Relaxed point defects in La2CuInS5 (Pnma)

Each is one defect in a periodic cell, named by the atoms that it adds and removes. Nearby atoms may have rearranged, and its site needn't be the most stable one. Unless it was free, the lattice is the bulk crystal's, which may come from another functional.

La in place of one S atom (Cu12In12La25S59, charge +4, atomic moments summing to 0.7 μB), loosely relaxed in r2SCAN:
108
Lattice="11.6047 0 0 0 11.8881 0 0 0 16.9151" pbc="T T T"
Cu 10.587 5.042 0.011
Cu 1.053 6.932 0.04
Cu 10.585 8.858 0.004
Cu 1.099 2.883 0.149
S 7.162 0.987 0.566
S 7.081 8.949 0.647
S 7.056 4.941 0.653
La 4.307 1.031 1.103
S 10.381 3.026 1.122
S 10.412 10.887 1.11
S 10.414 6.95 1.257
La 4.208 8.889 1.487
La 4.161 4.935 1.558
S 2.11 6.949 2.031
S 2.118 11.001 1.95
S 2.157 2.743 2.192
In 8.043 10.877 2.222
In 7.96 3.031 2.282
In 8.041 6.932 2.334
La 11.475 1.04 2.854
La 0.222 4.95 3.015
La 0.197 8.931 3.011
S 5.625 6.94 3.243
S 5.52 2.859 3.3
S 5.537 11.021 3.27
S 8.742 0.998 3.752
S 8.797 4.934 3.81
S 8.775 8.971 3.797
La 3.047 11.843 4.389
S 2.983 4.98 4.627
S 3.005 9.032 4.653
S 0.043 11.017 5.121
S 11.547 2.937 5.19
S 11.473 6.968 5.178
La 6.04 4.972 5.378
La 6.06 8.919 5.378
La 6.396 1.053 5.489
In 2.264 6.939 6.115
In 2.179 3.306 6.382
S 7.921 6.943 6.435
S 8.015 3.027 6.503
S 8.024 10.895 6.477
In 2.062 10.578 6.841
La 10.033 4.997 6.933
La 9.985 8.891 6.916
La 10.146 1.007 6.98
S 4.625 2.929 7.093
S 4.676 11.004 7.07
S 4.621 6.966 7.166
S 1.395 1.034 7.838
S 1.265 5.055 7.922
S 1.135 8.706 8.038
Cu 4.835 1.027 8.419
Cu 6.862 2.969 8.437
Cu 4.845 4.96 8.386
Cu 6.865 6.936 8.421
Cu 4.838 8.944 8.375
Cu 6.831 10.903 8.4
S 10.334 2.973 9.13
S 10.274 6.923 9.148
S 10.343 10.903 9.119
S 6.994 0.989 9.615
S 6.979 4.951 9.598
S 6.993 8.93 9.59
La 1.576 2.974 10.168
La 1.594 6.899 10.255
S 3.703 8.931 10.34
La 1.552 10.894 10.285
S 3.709 0.984 10.387
S 3.714 4.939 10.359
In 9.343 0.998 10.819
In 9.332 4.965 10.831
In 9.327 8.9 10.828
La 5.598 2.981 11.431
La 5.608 6.934 11.411
La 5.6 10.891 11.413
S 0.121 1.007 11.831
S 0.115 4.939 11.831
S 0.102 8.891 11.837
S 8.562 2.981 12.276
S 8.545 6.932 12.285
S 8.57 10.895 12.273
S 2.75 3.011 13.041
S 2.75 6.933 13.073
S 2.739 10.852 13.055
S 5.927 0.989 13.59
S 5.933 4.973 13.584
S 5.933 8.899 13.573
La 11.396 2.985 13.991
La 11.38 6.921 13.994
La 11.358 10.882 13.958
In 3.497 0.99 14.389
In 3.533 4.981 14.529
In 3.548 8.882 14.533
S 9.48 0.998 14.89
S 9.48 4.973 14.962
S 9.477 8.895 14.956
La 7.376 10.881 15.249
La 7.383 2.996 15.259
La 7.352 6.937 15.3
S 1.25 0.988 15.739
S 1.242 4.901 15.844
S 1.217 8.905 15.754
S 4.484 3.06 16.165
S 4.488 10.828 16.163
S 4.484 6.926 16.266
Cu 10.545 1.021 16.851
Cu 1.001 10.899 16.883

La in place of one Cu atom (Cu11In12La25S60, charge +2), relaxed in r2SCAN:
108
Lattice="11.6047 0 0 0 11.8881 0 0 0 16.9151" pbc="T T T"
Cu 10.59 0.99 0.031
Cu 1.068 2.966 0.045
Cu 10.601 4.955 0.023
Cu 10.601 8.913 0.022
Cu 1.068 10.903 0.045
S 7.132 0.989 0.612
S 7.108 4.949 0.611
S 7.108 8.918 0.61
S 10.446 2.976 1.212
S 10.44 6.934 1.213
S 10.446 10.893 1.212
La 4.257 0.99 1.46
La 4.202 4.944 1.51
La 4.203 8.92 1.511
S 2.115 6.933 1.937
S 2.145 2.914 2.035
S 2.146 10.953 2.035
In 8.07 2.994 2.272
In 8.087 6.933 2.28
In 8.071 10.873 2.272
La 0.188 0.992 2.985
La 0.243 4.959 3.002
La 0.244 8.911 3.002
S 5.666 2.966 3.223
S 5.669 6.933 3.176
S 5.666 10.903 3.222
S 8.847 0.989 3.771
S 8.842 4.954 3.793
S 8.845 8.912 3.793
S 3.018 5.034 4.511
S 3.017 8.835 4.511
S 3.197 0.989 5.066
La 6.304 0.991 5.243
S 11.475 2.94 5.189
S 11.479 6.935 5.184
S 11.475 10.933 5.188
La 6.18 5.015 5.293
La 6.184 8.853 5.291
In 2.252 3.201 6.017
In 2.25 10.669 6.015
In 2.282 6.935 6.101
S 8 2.973 6.483
S 7.989 6.934 6.52
S 8.001 10.894 6.483
La 10.072 4.959 6.921
La 10.074 8.912 6.921
La 10.072 0.992 6.955
S 4.777 3.322 7.038
S 4.78 10.55 7.03
S 4.676 6.938 7.106
S 1.341 4.925 7.828
S 1.344 8.948 7.827
S 1.321 0.993 8.066
La 4.113 0.99 8.117
Cu 6.784 3.027 8.408
Cu 6.784 10.836 8.408
Cu 4.843 5.114 8.458
Cu 6.852 6.932 8.483
Cu 4.844 8.767 8.457
S 10.325 6.933 9.132
S 10.237 2.957 9.162
S 10.24 10.907 9.161
S 6.793 0.988 9.548
S 6.991 4.955 9.685
S 6.991 8.909 9.686
La 1.585 6.933 10.073
La 1.448 2.998 10.229
La 1.449 10.865 10.234
S 3.682 4.93 10.387
S 3.682 8.935 10.387
S 3.537 0.988 10.756
In 9.248 0.987 10.831
In 9.309 4.964 10.856
In 9.31 8.902 10.854
La 5.567 2.992 11.512
La 5.558 6.932 11.461
La 5.567 10.871 11.512
S 0.039 0.986 11.844
S 0.092 4.982 11.813
S 0.091 8.88 11.816
S 8.512 2.959 12.297
S 8.549 6.933 12.325
S 8.513 10.905 12.298
S 2.735 3.011 13.119
S 2.757 6.932 13.057
S 2.734 10.856 13.12
S 5.919 0.985 13.631
S 5.927 4.959 13.623
S 5.928 8.906 13.624
La 11.365 2.97 13.995
La 11.37 6.93 13.978
La 11.363 10.894 13.996
In 3.511 0.989 14.542
In 3.524 4.981 14.563
In 3.525 8.883 14.563
S 9.481 0.989 14.979
S 9.48 4.944 14.972
S 9.481 8.921 14.971
La 7.363 2.968 15.329
La 7.376 6.933 15.322
La 7.365 10.897 15.329
S 1.199 0.989 15.747
S 1.196 4.943 15.75
S 1.196 8.924 15.75
S 4.482 2.973 16.246
S 4.486 6.933 16.24
S 4.481 10.892 16.246
Cu 1.017 6.934 16.896

Cu in place of one S atom (Cu13In12La24S59, charge +1), loosely relaxed in r2SCAN:
108
Lattice="11.6047 0 0 0 11.8881 0 0 0 16.9151" pbc="T T T"
Cu 10.57 0.999 0.013
Cu 1.014 2.975 0.023
Cu 10.607 4.973 0.038
Cu 1.029 6.946 0.017
Cu 10.606 8.892 0.04
Cu 1.012 10.985 0.053
S 7.14 0.995 0.611
S 7.098 4.979 0.659
S 7.086 8.99 0.682
S 10.4 2.983 1.207
S 10.441 10.889 1.208
La 4.281 1.062 1.33
S 10.424 6.939 1.257
La 4.202 4.966 1.602
La 4.202 8.949 1.57
S 2.12 2.902 2.007
S 2.113 6.958 2.007
S 2.147 11.035 2.102
In 8.028 3.014 2.335
In 8.04 10.906 2.297
In 8.057 6.936 2.366
La 0.07 1.008 2.981
La 0.246 4.93 3.047
La 0.219 8.924 3.048
S 5.624 2.939 3.284
S 5.64 6.963 3.285
S 5.461 11.028 3.356
S 8.76 0.984 3.807
S 8.822 4.945 3.844
S 8.758 8.959 3.835
Cu 3.276 11.707 4.118
S 3.046 4.824 4.58
S 2.974 8.968 4.671
S 0.007 2.898 5.18
S 11.478 6.944 5.174
S 11.445 10.908 5.177
In 2.623 2.281 5.349
La 6.048 4.945 5.433
La 6.027 8.935 5.443
La 6.179 1.023 5.492
In 2.256 6.742 6.149
In 2.122 10.726 6.412
S 7.994 2.993 6.504
S 7.925 6.937 6.491
S 7.94 10.906 6.528
La 10.104 0.997 6.94
La 10.102 4.963 6.927
La 10.006 8.922 6.931
S 4.601 2.925 7.147
S 4.619 6.933 7.197
S 4.627 10.918 7.2
S 1.359 0.901 7.806
S 1.281 5.069 7.897
S 1.249 8.888 7.902
Cu 4.766 0.998 8.416
Cu 6.766 2.972 8.416
Cu 4.734 4.925 8.38
Cu 4.805 8.91 8.423
Cu 6.831 6.935 8.471
Cu 6.799 10.917 8.484
S 10.321 2.975 9.109
S 10.273 10.901 9.147
S 10.24 6.963 9.15
S 6.973 4.948 9.645
S 6.992 1.011 9.671
S 6.961 8.926 9.664
La 1.594 2.994 9.927
La 1.547 6.946 10.095
La 1.548 10.924 10.113
S 3.692 1.014 10.408
S 3.695 4.968 10.391
S 3.684 8.938 10.395
In 9.334 1.001 10.828
In 9.323 4.98 10.831
In 9.32 8.922 10.836
La 5.572 2.993 11.449
La 5.572 6.953 11.453
La 5.568 10.922 11.452
S 0.133 1.026 11.765
S 0.129 4.959 11.76
S 0.116 8.935 11.8
S 8.577 2.994 12.302
S 8.558 6.952 12.322
S 8.567 10.909 12.316
S 2.777 3.017 13.057
S 2.766 6.952 13.089
S 2.765 10.897 13.069
S 5.931 1.02 13.622
S 5.943 4.982 13.618
S 5.932 8.934 13.62
La 11.392 3.003 13.902
La 11.384 6.952 13.94
La 11.376 10.924 13.932
In 3.512 1.021 14.474
In 3.542 4.982 14.555
In 3.535 8.918 14.566
S 9.501 1.019 14.947
S 9.497 4.984 14.979
S 9.492 8.932 14.99
La 7.389 3.01 15.312
La 7.365 6.959 15.336
La 7.375 10.925 15.294
S 1.214 1.021 15.719
S 1.2 4.963 15.743
S 1.21 8.969 15.785
S 4.502 3.048 16.226
S 4.473 10.9 16.24
S 4.488 6.97 16.3

Cu in place of one S atom (Cu13In12La24S59, charge +3), loosely relaxed in r2SCAN:
108
Lattice="11.6047 0 0 0 11.8881 0 0 0 16.9151" pbc="T T T"
Cu 10.585 1.031 0.012
Cu 10.618 5.008 0.036
Cu 1.059 6.935 0.043
Cu 10.627 8.892 0.031
Cu 1.067 2.961 0.08
S 7.148 0.989 0.607
S 7.095 4.964 0.644
S 7.121 8.962 0.621
S 10.407 3.014 1.202
S 10.47 10.906 1.182
La 4.273 1.031 1.317
S 10.437 6.959 1.258
La 4.257 8.886 1.323
La 4.196 4.956 1.54
S 2.145 6.979 2.023
S 2.106 11.052 2.035
S 2.141 2.894 2.095
In 8.101 10.904 2.243
In 8.003 3.022 2.316
In 8.044 6.936 2.344
La 0.042 1.044 2.965
La 0.231 4.973 3.042
La 0.213 8.94 3.052
S 5.609 6.983 3.234
S 5.568 2.932 3.276
S 5.578 11.024 3.286
Cu 3.454 10.708 3.736
S 8.757 0.999 3.795
S 8.788 4.958 3.837
S 8.772 8.967 3.801
S 2.957 4.962 4.673
S 2.922 8.875 4.773
S 11.491 2.951 5.202
S 11.436 6.965 5.215
S 11.498 10.959 5.193
La 6.19 1.028 5.444
La 6 4.98 5.383
La 6.019 8.94 5.394
In 2.185 6.834 6.268
In 2.149 3.215 6.366
S 7.928 3.005 6.491
S 7.886 6.966 6.456
In 2.103 10.691 6.469
S 7.926 10.911 6.489
La 9.968 4.995 6.914
La 9.979 8.936 6.93
La 10.042 1.004 6.954
S 4.594 2.938 7.138
S 4.593 10.958 7.138
S 4.603 6.949 7.214
S 1.38 1.015 7.75
S 1.222 4.995 7.933
S 1.222 8.869 7.953
Cu 4.825 0.998 8.416
Cu 4.827 4.942 8.406
Cu 6.82 6.936 8.443
Cu 4.823 8.944 8.407
Cu 6.839 2.973 8.464
Cu 6.824 10.898 8.454
S 10.312 2.969 9.116
S 10.272 6.944 9.139
S 10.314 10.928 9.127
S 6.979 0.995 9.639
S 6.987 4.956 9.629
S 6.984 8.925 9.632
La 1.58 2.973 10.157
La 1.583 6.94 10.191
La 1.571 10.919 10.164
S 3.7 1.003 10.387
S 3.702 4.954 10.379
S 3.699 8.94 10.382
In 9.341 1.007 10.823
In 9.34 4.97 10.835
In 9.335 8.916 10.835
La 5.594 2.984 11.444
La 5.596 6.946 11.433
La 5.59 10.913 11.44
S 0.13 1.009 11.804
S 0.129 4.958 11.807
S 0.128 8.925 11.801
S 8.582 2.986 12.295
S 8.566 6.945 12.304
S 8.581 10.908 12.294
S 2.757 10.908 13.041
S 2.766 2.997 13.051
S 2.766 6.935 13.056
S 5.943 1.011 13.6
S 5.947 4.97 13.592
S 5.945 8.92 13.593
La 11.387 10.906 13.942
La 11.397 2.992 13.969
La 11.401 6.945 13.972
In 3.529 1.01 14.471
In 3.547 4.96 14.523
In 3.537 8.924 14.466
S 9.511 1.006 14.948
S 9.511 4.978 14.978
S 9.518 8.926 14.977
La 7.394 3.001 15.295
La 7.389 6.946 15.302
La 7.389 10.911 15.268
S 1.242 1.008 15.746
S 1.237 4.946 15.779
S 1.264 8.924 15.772
S 4.501 3.022 16.206
S 4.507 6.911 16.218
S 4.495 10.903 16.179
Cu 1.024 10.913 16.893

Cu in place of one S atom (Cu13In12La24S59, charge -1), loosely relaxed in r2SCAN:
108
Lattice="11.6047 0 0 0 11.8881 0 0 0 16.9151" pbc="T T T"
Cu 10.575 0.984 0.028
Cu 10.601 4.979 0.046
Cu 10.585 8.9 0.046
Cu 0.975 10.868 0.004
Cu 1.027 2.878 0.074
S 7.126 0.992 0.609
S 7.093 8.895 0.645
S 7.052 4.869 0.676
S 10.433 2.983 1.215
S 10.389 10.893 1.214
S 10.41 6.931 1.253
La 4.263 0.929 1.375
La 4.194 8.901 1.626
La 4.175 4.957 1.654
S 2.072 6.942 1.952
S 2.09 10.947 1.979
S 2.143 2.846 2.153
In 8.018 2.965 2.309
In 8.02 10.851 2.345
In 8.052 6.935 2.366
La 0.056 0.992 3.025
La 0.205 4.961 3.086
La 0.235 8.948 3.053
S 5.674 6.928 3.289
S 5.64 10.919 3.292
S 5.425 2.844 3.388
S 8.72 0.989 3.802
S 8.717 4.92 3.825
S 8.812 8.921 3.849
Cu 3.259 1.933 4.097
S 3.027 5.188 4.601
S 3.065 9.03 4.557
S 11.265 2.991 5.139
S 11.437 6.945 5.17
S 11.594 10.957 5.177
In 2.654 11.545 5.321
La 6.155 0.972 5.534
La 5.997 4.935 5.489
La 6.045 8.923 5.457
In 2.194 3.053 6.133
In 2.272 7.125 6.098
S 7.97 2.96 6.549
S 7.933 6.931 6.507
S 7.993 10.868 6.519
La 10.027 4.929 6.931
La 10.094 8.898 6.929
La 10.123 0.978 6.952
S 4.643 6.949 7.24
S 4.612 10.914 7.186
S 4.72 2.968 7.287
S 1.298 4.917 7.824
S 1.304 0.976 7.863
S 1.285 8.778 7.875
Cu 4.762 0.956 8.439
Cu 4.776 4.97 8.439
Cu 4.763 8.934 8.422
Cu 6.771 10.891 8.439
Cu 6.791 2.97 8.492
Cu 6.823 6.916 8.483
S 10.293 10.847 9.146
S 10.279 2.947 9.16
S 10.255 6.893 9.16
S 7.012 0.96 9.694
S 7.017 4.946 9.708
S 6.989 8.911 9.675
La 1.584 10.853 9.913
La 1.556 2.921 10.004
La 1.548 6.88 10.027
S 3.698 0.956 10.431
S 3.693 4.924 10.418
S 3.694 8.874 10.415
In 9.342 0.973 10.844
In 9.335 8.891 10.833
In 9.333 4.945 10.855
La 5.576 2.943 11.437
La 5.583 6.905 11.453
La 5.573 10.863 11.451
S 0.148 0.951 11.765
S 0.133 4.912 11.784
S 0.144 8.878 11.765
S 8.579 2.951 12.345
S 8.589 10.872 12.339
S 8.58 6.924 12.354
S 2.774 2.967 13.081
S 2.78 6.898 13.107
S 2.789 10.855 13.084
S 5.934 0.961 13.626
S 5.932 4.931 13.627
S 5.946 8.872 13.632
La 11.389 2.942 13.92
La 11.384 6.895 13.911
La 11.386 10.859 13.892
In 3.52 0.972 14.506
In 3.538 4.934 14.594
In 3.543 8.872 14.575
S 9.505 0.968 14.96
S 9.491 4.931 14.993
S 9.495 8.876 14.981
La 7.373 2.949 15.299
La 7.363 6.899 15.346
La 7.393 10.861 15.316
S 1.206 0.953 15.722
S 1.176 8.898 15.704
S 1.2 4.886 15.779
S 4.498 10.822 16.239
S 4.463 2.974 16.258
S 4.488 6.901 16.302
Cu 0.98 6.925 16.892

Cu in place of one S atom (Cu13In12La24S59, charge -3), loosely relaxed in r2SCAN:
108
Lattice="11.6047 0 0 0 11.8881 0 0 0 16.9151" pbc="T T T"
Cu 10.592 0.99 0.031
Cu 10.597 4.957 0.039
Cu 10.595 8.91 0.039
Cu 1 2.968 0.055
Cu 0.999 10.902 0.058
S 7.12 0.991 0.603
S 7.069 4.922 0.611
S 7.073 8.928 0.628
S 10.388 2.974 1.214
S 10.405 6.936 1.235
S 10.392 10.894 1.214
La 4.267 0.982 1.415
La 4.194 4.938 1.642
La 4.191 8.915 1.641
S 2.071 6.934 1.917
S 2.11 2.886 2.058
S 2.112 10.983 2.066
In 8.045 6.923 2.345
In 7.992 2.987 2.357
In 8.002 10.865 2.366
La 0.071 0.995 3.04
La 0.226 4.937 3.046
La 0.227 8.935 3.05
S 5.564 2.9 3.329
S 5.671 6.936 3.272
S 5.577 10.957 3.317
S 8.737 0.988 3.831
S 8.784 4.952 3.828
S 8.787 8.896 3.834
Cu 3.206 0.992 4.224
S 3.047 5.055 4.563
S 3.061 8.804 4.558
S 11.318 2.993 5.133
S 11.343 10.899 5.149
S 11.439 6.935 5.15
La 6.033 4.937 5.449
La 6.128 0.982 5.504
La 6.031 8.929 5.454
In 2.338 2.803 5.847
In 2.378 11.054 5.846
In 2.257 6.933 6.11
S 7.962 2.989 6.54
S 7.929 6.932 6.509
S 7.967 10.876 6.532
La 10.071 0.992 6.929
La 10.06 4.946 6.899
La 10.065 8.916 6.89
S 4.643 6.932 7.243
S 4.705 2.976 7.273
S 4.711 10.886 7.293
S 1.319 4.983 7.798
S 1.326 8.876 7.803
S 1.22 0.994 7.918
Cu 4.795 4.962 8.432
Cu 4.81 8.9 8.448
Cu 4.769 0.993 8.451
Cu 6.783 2.981 8.488
Cu 6.827 6.932 8.489
Cu 6.796 10.891 8.485
S 10.271 6.937 9.142
S 10.274 3.01 9.157
S 10.278 10.867 9.155
S 7.031 0.991 9.708
S 7.012 4.963 9.72
S 7.02 8.909 9.711
La 1.564 2.972 9.946
La 1.57 10.908 9.949
La 1.555 6.933 9.978
S 3.697 0.993 10.43
S 3.692 4.962 10.41
S 3.692 8.903 10.416
In 9.357 0.993 10.848
In 9.356 4.961 10.836
In 9.36 8.908 10.836
La 5.57 2.976 11.45
La 5.577 6.934 11.466
La 5.576 10.894 11.451
S 0.159 0.992 11.759
S 0.162 4.951 11.766
S 0.168 8.919 11.761
S 8.599 2.978 12.34
S 8.598 10.897 12.339
S 8.601 6.935 12.354
S 2.787 2.996 13.077
S 2.791 6.937 13.105
S 2.789 10.887 13.076
S 5.94 0.99 13.614
S 5.949 4.955 13.618
S 5.951 8.913 13.62
La 11.391 2.974 13.908
La 11.377 6.937 13.901
La 11.393 10.9 13.908
In 3.526 0.999 14.522
In 3.551 4.969 14.598
In 3.552 8.91 14.594
S 9.509 0.993 14.959
S 9.496 4.954 14.978
S 9.497 8.92 14.977
La 7.371 2.971 15.32
La 7.367 6.938 15.338
La 7.376 10.903 15.326
S 1.201 0.991 15.733
S 1.176 4.932 15.715
S 1.182 8.938 15.714
S 4.468 3.006 16.232
S 4.478 10.866 16.236
S 4.491 6.932 16.288
Cu 0.966 6.937 16.87

Cu in place of one S atom (Cu13In12La24S59, charge +2, atomic moments summing to 0.5 μB), loosely relaxed in r2SCAN:
108
Lattice="11.6047 0 0 0 11.8881 0 0 0 16.9151" pbc="T T T"
Cu 10.581 1.007 0.019
Cu 10.602 4.962 0.037
Cu 10.61 8.885 0.03
Cu 1.049 2.965 0.069
S 7.13 0.978 0.611
S 7.093 8.955 0.649
S 7.095 4.95 0.651
S 10.401 2.977 1.217
S 10.42 6.933 1.24
S 10.453 10.887 1.2
La 4.264 1.023 1.344
La 4.194 4.938 1.544
La 4.21 8.882 1.5
S 2.104 6.915 1.967
S 2.118 11.007 2.031
S 2.133 2.881 2.075
In 7.999 2.993 2.328
In 8.052 6.932 2.341
In 8.071 10.892 2.272
La 0.078 1.002 2.982
La 0.227 4.945 3.021
La 0.212 8.905 3.033
S 5.57 2.922 3.292
S 5.643 6.924 3.25
S 5.533 10.979 3.295
S 8.752 0.987 3.805
S 8.796 4.939 3.836
S 8.764 8.949 3.817
Cu 3.337 11.015 3.98
S 3.025 8.837 4.55
S 2.967 4.957 4.671
S 11.502 2.941 5.191
S 11.447 6.939 5.192
S 11.406 10.923 5.17
La 6.022 4.962 5.406
La 6.028 8.91 5.419
La 6.134 0.98 5.453
In 2.232 6.948 6.174
In 2.167 10.953 6.289
In 2.163 3.207 6.351
S 7.917 2.978 6.494
S 7.906 6.947 6.479
S 7.938 10.901 6.499
La 10.032 1.005 6.947
La 9.983 4.977 6.913
La 10.015 8.93 6.921
S 4.596 2.931 7.156
S 4.618 6.933 7.215
S 4.661 10.907 7.216
S 1.338 1.07 7.808
S 1.327 8.971 7.798
S 1.255 5.027 7.887
Cu 4.822 0.998 8.42
Cu 4.823 4.934 8.41
Cu 4.811 8.91 8.419
Cu 6.837 2.975 8.474
Cu 6.826 6.945 8.461
Cu 6.811 10.898 8.459
S 10.304 2.993 9.128
S 10.304 6.958 9.118
S 10.322 10.93 9.116
S 6.987 4.96 9.643
S 6.996 0.999 9.659
S 7.003 8.923 9.658
La 1.581 2.998 10.139
La 1.587 6.981 10.117
La 1.589 10.926 10.091
S 3.71 1.013 10.395
S 3.698 4.977 10.381
S 3.706 8.939 10.396
In 9.349 1.005 10.829
In 9.349 4.965 10.824
In 9.346 8.917 10.822
La 5.597 3.006 11.441
La 5.599 6.952 11.448
La 5.597 10.908 11.452
S 0.146 1.007 11.781
S 0.144 4.977 11.778
S 0.14 8.94 11.778
S 8.59 2.99 12.304
S 8.587 6.942 12.299
S 8.593 10.904 12.297
S 2.777 2.994 13.049
S 2.773 10.904 13.05
S 2.778 6.946 13.07
S 5.941 1.012 13.607
S 5.947 4.977 13.612
S 5.948 8.917 13.61
La 11.389 2.994 13.947
La 11.39 6.942 13.941
La 11.384 10.913 13.93
In 3.526 1.002 14.489
In 3.539 4.968 14.536
In 3.545 8.923 14.533
S 9.503 1.001 14.955
S 9.5 4.975 14.978
S 9.503 8.923 14.975
La 7.392 2.996 15.314
La 7.379 6.948 15.338
La 7.379 10.904 15.296
S 1.223 1.011 15.736
S 1.21 4.938 15.748
S 1.219 8.932 15.746
S 4.497 3.01 16.22
S 4.488 6.928 16.246
S 4.478 10.882 16.221
Cu 1.02 6.932 16.905
Cu 1.008 10.922 16.898

Cu in place of one La atom (Cu13In12La23S60, charge -2), loosely relaxed in r2SCAN:
108
Lattice="11.6047 0 0 0 11.8881 0 0 0 16.9151" pbc="T T T"
Cu 10.595 0.993 0.044
S 7.053 0.98 0.649
S 7.073 4.969 0.625
S 7.071 8.879 0.616
S 10.333 3.01 1.156
S 10.376 6.946 1.173
S 10.355 10.875 1.16
La 4.123 0.962 1.607
La 4.202 4.965 1.574
La 4.177 8.898 1.562
S 2.097 3.011 1.873
S 2.135 10.848 1.92
S 2.061 6.927 1.952
In 8.039 6.937 2.323
In 8.081 2.915 2.379
In 8.106 10.922 2.383
La 0.133 4.895 2.935
La 0.185 9.057 2.958
S 5.636 2.981 3.27
S 5.641 6.929 3.293
S 5.662 10.856 3.256
Cu 1.479 2.062 3.769
S 8.771 4.956 3.838
S 8.78 8.895 3.848
S 8.658 0.981 3.922
S 3.032 8.901 4.618
S 3.155 0.927 4.685
S 3.03 4.925 4.653
S 11.49 2.961 5.12
S 11.459 6.933 5.139
S 11.45 10.843 5.206
La 6.072 0.973 5.419
La 6.031 4.946 5.432
La 6.032 8.908 5.439
In 2.252 6.934 6.059
In 2.217 10.865 6.07
In 2.273 3.01 6.25
S 7.93 2.981 6.516
S 7.913 6.913 6.525
S 7.914 10.865 6.538
La 10.075 0.967 6.733
La 10.064 4.939 6.83
La 10.052 8.896 6.861
S 4.614 6.929 7.236
S 4.607 10.885 7.226
S 4.657 2.967 7.252
S 1.324 1.01 7.812
S 1.319 4.945 7.845
S 1.328 8.884 7.836
Cu 4.822 0.966 8.434
Cu 4.819 4.958 8.437
Cu 4.793 8.916 8.427
Cu 6.834 2.972 8.491
Cu 6.786 6.933 8.491
Cu 6.77 10.889 8.492
S 10.3 2.956 9.074
S 10.309 6.906 9.087
S 10.311 10.897 9.077
S 6.974 0.985 9.687
S 6.973 4.947 9.693
S 6.977 8.91 9.69
La 1.589 6.924 10.042
La 1.586 10.888 10.021
La 1.573 2.949 10.063
S 3.699 0.978 10.405
S 3.698 4.937 10.409
S 3.698 8.909 10.413
In 9.362 0.981 10.752
In 9.358 4.938 10.767
In 9.352 8.917 10.782
La 5.582 2.955 11.481
La 5.576 6.926 11.483
La 5.579 10.886 11.491
S 0.146 0.971 11.746
S 0.149 4.936 11.739
S 0.151 8.91 11.729
S 8.605 2.955 12.258
S 8.594 6.925 12.252
S 8.601 10.9 12.265
S 2.78 2.957 13.067
S 2.783 6.92 13.059
S 2.782 10.896 13.064
S 5.954 0.983 13.639
S 5.937 4.932 13.627
S 5.939 8.908 13.63
La 11.348 2.953 13.905
La 11.359 6.924 13.892
La 11.359 10.881 13.914
In 3.537 0.983 14.586
In 3.516 4.934 14.574
In 3.516 8.915 14.563
S 9.446 4.957 14.881
S 9.454 8.888 14.886
S 9.48 0.98 14.958
La 7.352 6.924 15.349
La 7.379 2.961 15.401
La 7.389 10.883 15.395
S 1.163 0.981 15.687
S 1.135 4.943 15.677
S 1.148 8.909 15.675
S 4.444 6.917 16.234
S 4.484 10.888 16.24
S 4.467 2.97 16.26
Cu 0.88 2.958 16.881
Cu 10.456 4.96 16.893
Cu 0.972 6.93 16.88
Cu 10.448 8.93 16.906
Cu 0.982 10.895 16.899

Cu in place of one La atom (Cu13In12La23S60, charge -1, atomic moments summing to 0.9 μB), loosely relaxed in r2SCAN:
108
Lattice="11.6047 0 0 0 11.8881 0 0 0 16.9151" pbc="T T T"
Cu 10.581 0.99 0.054
S 7.059 0.983 0.647
S 7.081 4.964 0.625
S 7.08 8.881 0.613
S 10.353 10.866 1.146
S 10.337 3.006 1.15
S 10.379 6.94 1.17
La 4.121 0.963 1.613
La 4.204 4.961 1.571
La 4.18 8.899 1.565
S 2.094 3.014 1.877
S 2.128 10.847 1.923
S 2.061 6.927 1.954
In 8.028 6.938 2.331
In 8.059 2.919 2.386
In 8.08 10.92 2.385
La 0.165 4.898 2.98
La 0.215 9.055 3.004
S 5.626 2.984 3.271
S 5.637 6.923 3.29
S 5.653 10.857 3.264
Cu 1.482 2.06 3.773
S 8.784 4.954 3.82
S 8.794 8.9 3.829
S 8.665 0.978 3.904
S 3.021 4.931 4.65
S 3.027 8.899 4.617
S 3.158 0.925 4.682
S 11.491 2.959 5.123
S 11.459 6.928 5.147
S 11.444 10.851 5.218
La 6.072 0.98 5.425
La 6.027 4.944 5.441
La 6.026 8.899 5.441
In 2.254 6.937 6.069
In 2.218 10.867 6.073
In 2.277 3.01 6.251
S 7.929 2.983 6.508
S 7.914 6.912 6.514
S 7.911 10.862 6.529
La 10.066 0.977 6.743
La 10.058 4.938 6.844
La 10.048 8.891 6.87
S 4.614 6.926 7.244
S 4.607 10.884 7.229
S 4.655 2.968 7.261
S 1.326 1.01 7.81
S 1.318 4.946 7.839
S 1.329 8.886 7.836
Cu 4.816 0.966 8.437
Cu 4.815 4.957 8.45
Cu 4.788 8.915 8.43
Cu 6.843 2.971 8.489
Cu 6.794 6.932 8.484
Cu 6.772 10.886 8.486
S 10.302 2.956 9.077
S 10.309 6.906 9.09
S 10.309 10.899 9.075
S 6.976 0.983 9.68
S 6.978 4.947 9.687
S 6.979 8.907 9.686
La 1.593 6.924 10.034
La 1.591 10.89 10.009
La 1.576 2.96 10.052
S 3.697 0.982 10.411
S 3.695 4.937 10.422
S 3.702 8.909 10.422
In 9.361 0.982 10.747
In 9.357 4.937 10.764
In 9.352 8.916 10.777
La 5.588 2.959 11.475
La 5.582 6.915 11.475
La 5.585 10.892 11.48
S 0.151 0.977 11.737
S 0.148 4.939 11.739
S 0.153 8.911 11.725
S 8.608 2.956 12.262
S 8.599 6.925 12.258
S 8.603 10.899 12.266
S 2.766 2.953 13.084
S 2.773 6.923 13.074
S 2.772 10.897 13.079
S 5.955 0.984 13.637
S 5.939 4.931 13.627
S 5.943 8.907 13.623
La 11.342 2.954 13.876
La 11.353 6.928 13.866
La 11.352 10.889 13.88
In 3.545 0.981 14.586
In 3.526 4.933 14.569
In 3.529 8.915 14.56
S 9.454 4.953 14.876
S 9.458 8.895 14.881
S 9.482 0.982 14.951
La 7.345 6.919 15.346
La 7.368 2.962 15.391
La 7.375 10.888 15.388
S 1.158 0.98 15.702
S 1.139 4.943 15.689
S 1.148 8.913 15.685
S 4.443 6.919 16.237
S 4.48 10.889 16.244
S 4.464 2.967 16.259
Cu 0.869 2.96 16.881
Cu 10.467 4.961 16.886
Cu 0.971 6.93 16.876
Cu 10.478 8.916 16.89
Cu 0.964 10.893 16.904
